Relaxed surfaces of PrTiN2 (R-3m)

Miller indices refer to the conventional cell with roughly a = 3.2 Å, c = 16.9 Å. A slab's termination, or an adsorbate's site, needn't be the most stable one. Unless it was free, the lattice is the bulk crystal's, which may come from another functional.

A (11-20) slab with H added as an adsorbate (1 H, 20 N, 10 Pr and 10 Ti atoms), relaxed in r2SCAN with the first 24 atoms held:
41
Lattice="6.7703 0 0 -0.5451 9.3641 0 0 0 22.0521" pbc="T T F"
Pr 2.938 5.049 6.261
Pr -0.387 8.99 6.261
N 3.477 1.882 6.489
N 6.39 2.793 6.489
N -0.279 6.699 6.524
N 2.83 7.34 6.524
Ti 6.439 4.728 6.89
Ti 2.882 9.31 6.89
Ti 4.933 2.337 7.67
Pr 1.548 2.337 7.9
N 4.964 0.182 8.003
N 4.902 4.492 8.003
N 1.252 4.842 8.057
N 1.299 9.197 8.057
Pr 4.661 7.019 8.167
Ti 1.275 7.019 8.283
Ti 3.367 0.13 9.761
Pr 6.748 0.119 9.761
N 3.328 2.069 9.761
N 6.539 2.606 9.761
Ti 6.499 4.545 9.761
Pr 3.118 4.555 9.761
N -0.103 6.873 9.761
N 2.654 7.166 9.761
Ti 1.334 7.005 11.26
Pr 4.693 7.065 11.338
N 4.975 4.557 11.451
N 1.294 4.837 11.483
N 1.266 9.173 11.515
Pr 1.502 2.294 11.609
N 4.95 0.217 11.697
Ti 4.92 2.375 11.865
Ti 6.487 4.758 12.629
Ti 2.759 9.145 12.736
N 2.792 7.277 12.815
N 3.448 2.472 12.946
N -0.349 6.701 13.047
N 6.405 2.864 13.056
Pr 3.132 4.81 13.25
Pr -0.379 8.976 13.423
H 2.25 0.155 14.263

A (11-20) slab with H added as an adsorbate (1 H, 20 N, 10 Pr and 10 Ti atoms), relaxed in r2SCAN with the first 24 atoms held:
41
Lattice="6.7703 0 0 -0.5451 9.3641 0 0 0 22.0521" pbc="T T F"
Pr 2.938 5.049 6.261
Pr -0.387 8.99 6.261
N 3.477 1.882 6.489
N 6.39 2.793 6.489
N -0.279 6.699 6.524
N 2.83 7.34 6.524
Ti 6.439 4.728 6.89
Ti 2.882 9.31 6.89
Ti 4.933 2.337 7.67
Pr 1.548 2.337 7.9
N 4.964 0.182 8.003
N 4.902 4.492 8.003
N 1.252 4.842 8.057
N 1.299 9.197 8.057
Pr 4.661 7.019 8.167
Ti 1.275 7.019 8.283
Ti 3.367 0.13 9.761
Pr 6.748 0.119 9.761
N 3.328 2.069 9.761
N 6.539 2.606 9.761
Ti 6.499 4.545 9.761
Pr 3.118 4.555 9.761
N -0.103 6.873 9.761
N 2.654 7.166 9.761
N 4.794 0.191 11.22
Ti 1.428 7.053 11.212
N 4.924 4.496 11.391
N 1.47 9.213 11.363
N 1.262 4.823 11.515
Ti 4.926 2.309 11.578
Pr 4.768 7.113 11.592
Pr 1.516 2.235 11.671
Ti 6.407 4.553 12.636
Ti 3 9.359 12.618
N 3.499 1.876 12.925
N 6.283 2.707 12.857
N 2.41 7.216 13.014
Pr 3.348 4.876 13.372
H 4.926 8.568 13.455
N 5.602 5.83 13.831
Pr 0.218 7.612 14.109

A (11-20) slab with H added as an adsorbate (1 H, 20 N, 10 Pr and 10 Ti atoms), relaxed in r2SCAN with the first 24 atoms held:
41
Lattice="6.7703 0 0 -0.5451 9.3641 0 0 0 22.0521" pbc="T T F"
Pr 2.938 5.049 6.261
Pr -0.387 8.99 6.261
N 3.477 1.882 6.489
N 6.39 2.793 6.489
N -0.279 6.699 6.524
N 2.83 7.34 6.524
Ti 6.439 4.728 6.89
Ti 2.882 9.31 6.89
Ti 4.933 2.337 7.67
Pr 1.548 2.337 7.9
N 4.964 0.182 8.003
N 4.902 4.492 8.003
N 1.252 4.842 8.057
N 1.299 9.197 8.057
Pr 4.661 7.019 8.167
Ti 1.275 7.019 8.283
Ti 3.367 0.13 9.761
Pr 6.748 0.119 9.761
N 3.328 2.069 9.761
N 6.539 2.606 9.761
Ti 6.499 4.545 9.761
Pr 3.118 4.555 9.761
N -0.103 6.873 9.761
N 2.654 7.166 9.761
Ti 1.419 7.073 11.206
N 4.871 0.137 11.398
N 4.898 4.412 11.431
N 1.28 9.205 11.406
Ti 4.774 2.271 11.517
Pr 1.545 2.364 11.547
Pr 4.75 7.01 11.514
N 1.161 4.894 11.595
Ti 2.775 9.281 12.584
Ti 6.301 4.455 12.697
N 2.615 7.272 12.843
N 3.441 1.87 12.932
N 6.32 2.565 12.963
Pr 6.478 0.302 13.259
Pr 3.086 4.972 13.305
N 5.446 5.864 13.741
H 5.558 6.29 14.659

A (11-20) slab with H added as an adsorbate (1 H, 20 N, 10 Pr and 10 Ti atoms), relaxed in r2SCAN with the first 24 atoms held:
41
Lattice="6.7703 0 0 -0.5451 9.3641 0 0 0 22.0521" pbc="T T F"
Pr 2.938 5.049 6.261
Pr -0.387 8.99 6.261
N 3.477 1.882 6.489
N 6.39 2.793 6.489
N -0.279 6.699 6.524
N 2.83 7.34 6.524
Ti 6.439 4.728 6.89
Ti 2.882 9.31 6.89
Ti 4.933 2.337 7.67
Pr 1.548 2.337 7.9
N 4.964 0.182 8.003
N 4.902 4.492 8.003
N 1.252 4.842 8.057
N 1.299 9.197 8.057
Pr 4.661 7.019 8.167
Ti 1.275 7.019 8.283
Ti 3.367 0.13 9.761
Pr 6.748 0.119 9.761
N 3.328 2.069 9.761
N 6.539 2.606 9.761
Ti 6.499 4.545 9.761
Pr 3.118 4.555 9.761
N -0.103 6.873 9.761
N 2.654 7.166 9.761
Ti 1.399 7.081 11.14
Ti 4.921 2.284 11.248
N 4.827 0.163 11.306
N 4.981 4.619 11.333
N 1.384 9.203 11.3
N 1.28 4.825 11.39
Pr 1.386 2.235 11.714
Pr 4.767 7.077 11.754
Ti 3.38 0.015 12.535
Ti -0.224 4.665 12.531
N 6.156 2.868 12.937
N 3.343 1.878 13.015
N 2.666 7.418 12.982
N 6.272 6.3 13.511
Pr 3.901 3.962 13.587
Pr 1.286 6.915 14.661
H 2.345 4.989 15.143

A (11-20) slab (20 N, 10 Pr and 10 Ti atoms), relaxed in r2SCAN with the first 24 atoms held:
40
Lattice="6.7703 0 0 -0.5451 9.3641 0 0 0 22.0521" pbc="T T F"
Pr 2.938 5.049 6.261
Pr -0.387 8.99 6.261
N 3.477 1.882 6.489
N 6.39 2.793 6.489
N -0.279 6.699 6.524
N 2.83 7.34 6.524
Ti 6.439 4.728 6.89
Ti 2.882 9.31 6.89
Ti 4.933 2.337 7.67
Pr 1.548 2.337 7.9
N 4.964 0.182 8.003
N 4.902 4.492 8.003
N 1.252 4.842 8.057
N 1.299 9.197 8.057
Pr 4.661 7.019 8.167
Ti 1.275 7.019 8.283
Ti 3.367 0.13 9.761
Pr 6.748 0.119 9.761
N 3.328 2.069 9.761
N 6.539 2.606 9.761
Ti 6.499 4.545 9.761
Pr 3.118 4.555 9.761
N -0.103 6.873 9.761
N 2.654 7.166 9.761
Ti 1.288 7.019 11.248
Pr 4.666 7.018 11.354
N 4.969 0.18 11.526
N 4.901 4.493 11.522
N 1.255 4.842 11.473
N 1.298 9.2 11.466
Pr 1.547 2.336 11.624
Ti 4.934 2.336 11.854
Ti 6.439 4.729 12.635
Ti 2.879 9.308 12.63
N 3.474 1.885 13.029
N 6.388 2.786 13.031
N -0.293 6.698 13.005
N 2.814 7.328 12.974
Pr 2.947 5.042 13.262
Pr -0.388 8.992 13.269

A (11-20) slab with N added as an adsorbate (21 N, 10 Pr and 10 Ti atoms), relaxed in r2SCAN with the first 24 atoms held:
41
Lattice="6.7703 0 0 -0.5451 9.3641 0 0 0 22.0521" pbc="T T F"
Pr 2.938 5.049 6.261
Pr -0.387 8.99 6.261
N 3.477 1.882 6.489
N 6.39 2.793 6.489
N -0.279 6.699 6.524
N 2.83 7.34 6.524
Ti 6.439 4.728 6.89
Ti 2.882 9.31 6.89
Ti 4.933 2.337 7.67
Pr 1.548 2.337 7.9
N 4.964 0.182 8.003
N 4.902 4.492 8.003
N 1.252 4.842 8.057
N 1.299 9.197 8.057
Pr 4.661 7.019 8.167
Ti 1.275 7.019 8.283
Ti 3.367 0.13 9.761
Pr 6.748 0.119 9.761
N 3.328 2.069 9.761
N 6.539 2.606 9.761
Ti 6.499 4.545 9.761
Pr 3.118 4.555 9.761
N -0.103 6.873 9.761
N 2.654 7.166 9.761
N 5.107 4.638 11.097
Ti 1.374 6.977 11.118
N 1.371 9.148 11.151
Ti 4.724 2.422 11.475
N 1.07 4.942 11.549
Pr 4.659 7.151 11.637
N 4.751 0.321 11.798
Pr 1.458 2.291 11.765
N 3.416 3.132 12.536
Ti 6.18 4.621 12.64
Ti 2.334 9.123 12.748
N 2.474 7.242 12.805
N 6.176 2.742 12.991
N 5.171 5.9 13.612
Pr 2.983 5.103 13.702
N 1.569 0.651 13.768
Pr 6.146 0.708 13.96

A (11-20) slab (20 N, 10 Pr and 10 Ti atoms), relaxed in r2SCAN with the first 24 atoms held:
40
Lattice="6.7703 0 0 -0.5451 9.3641 0 0 0 22.0521" pbc="T T F"
Pr 2.938 5.049 6.261
Pr -0.387 8.99 6.261
N 3.477 1.882 6.489
N 6.39 2.793 6.489
N -0.279 6.699 6.524
N 2.83 7.34 6.524
Ti 6.439 4.728 6.89
Ti 2.882 9.31 6.89
Ti 4.933 2.337 7.67
Pr 1.548 2.337 7.9
N 4.964 0.182 8.003
N 4.902 4.492 8.003
N 1.252 4.842 8.057
N 1.299 9.197 8.057
Pr 4.661 7.019 8.167
Ti 1.275 7.019 8.283
Ti 3.367 0.13 9.761
Pr 6.748 0.119 9.761
N 3.328 2.069 9.761
N 6.539 2.606 9.761
Ti 6.499 4.545 9.761
Pr 3.118 4.555 9.761
N -0.103 6.873 9.761
N 2.654 7.166 9.761
Ti 5.048 2.386 11.04
Ti 1.396 6.963 11.139
N 4.987 4.46 11.232
N 1.297 9.17 11.255
N 4.808 0.204 11.524
N 1.222 4.862 11.562
Pr 4.755 7.068 11.562
Pr 1.606 2.299 11.761
Ti 6.277 4.565 12.631
Ti 2.562 9.124 12.583
N 2.572 7.218 12.835
N 6.213 2.664 12.865
Pr 3.116 5.075 13.464
N 3.127 1.416 13.568
N 5.314 5.825 13.605
Pr 5.377 0.921 13.86

A (11-20) slab (20 N, 10 Pr and 10 Ti atoms), relaxed in HSE06+D4 with the first 24 atoms held:
40
Lattice="6.7703 0 0 -0.5451 9.3641 0 0 0 22.0521" pbc="T T F"
Pr 2.938 5.049 6.261
Pr -0.387 8.99 6.261
N 3.477 1.882 6.489
N 6.39 2.793 6.489
N -0.279 6.699 6.524
N 2.83 7.34 6.524
Ti 6.439 4.728 6.89
Ti 2.882 9.31 6.89
Ti 4.933 2.337 7.67
Pr 1.548 2.337 7.9
N 4.964 0.182 8.003
N 4.902 4.492 8.003
N 1.252 4.842 8.057
N 1.299 9.197 8.057
Pr 4.661 7.019 8.167
Ti 1.275 7.019 8.283
Ti 3.367 0.13 9.761
Pr 6.748 0.119 9.761
N 3.328 2.069 9.761
N 6.539 2.606 9.761
Ti 6.499 4.545 9.761
Pr 3.118 4.555 9.761
N -0.103 6.873 9.761
N 2.654 7.166 9.761
Ti 5.052 2.396 11.009
Ti 1.4 6.965 11.119
N 4.98 4.431 11.213
N 1.294 9.163 11.236
N 4.811 0.195 11.495
N 1.218 4.862 11.536
Pr 4.737 7.059 11.495
Pr 1.607 2.294 11.71
Ti 2.564 9.121 12.535
Ti 6.274 4.561 12.581
N 6.211 2.665 12.811
N 2.568 7.219 12.779
Pr 3.128 5.077 13.383
N 3.134 1.402 13.504
N 5.325 5.831 13.526
Pr 5.383 0.916 13.784

A (11-20) slab with N added as an adsorbate (21 N, 10 Pr and 10 Ti atoms), relaxed in HSE06+D4 with the first 24 atoms held:
41
Lattice="6.7703 0 0 -0.5451 9.3641 0 0 0 22.0521" pbc="T T F"
Pr 2.938 5.049 6.261
Pr -0.387 8.99 6.261
N 3.477 1.882 6.489
N 6.39 2.793 6.489
N -0.279 6.699 6.524
N 2.83 7.34 6.524
Ti 6.439 4.728 6.89
Ti 2.882 9.31 6.89
Ti 4.933 2.337 7.67
Pr 1.548 2.337 7.9
N 4.964 0.182 8.003
N 4.902 4.492 8.003
N 1.252 4.842 8.057
N 1.299 9.197 8.057
Pr 4.661 7.019 8.167
Ti 1.275 7.019 8.283
Ti 3.367 0.13 9.761
Pr 6.748 0.119 9.761
N 3.328 2.069 9.761
N 6.539 2.606 9.761
Ti 6.499 4.545 9.761
Pr 3.118 4.555 9.761
N -0.103 6.873 9.761
N 2.654 7.166 9.761
N 5.125 4.643 11.043
Ti 1.369 6.979 11.095
N 1.367 9.139 11.116
Ti 4.724 2.426 11.407
N 1.036 4.942 11.508
Pr 4.633 7.149 11.574
N 4.724 0.322 11.737
Pr 1.466 2.3 11.716
N 3.421 3.195 12.417
Ti 6.155 4.615 12.593
Ti 2.325 9.123 12.695
N 2.448 7.252 12.768
N 6.156 2.735 12.915
N 5.155 5.889 13.539
Pr 2.974 5.115 13.633
N 1.584 0.683 13.693
Pr 6.162 0.704 13.86
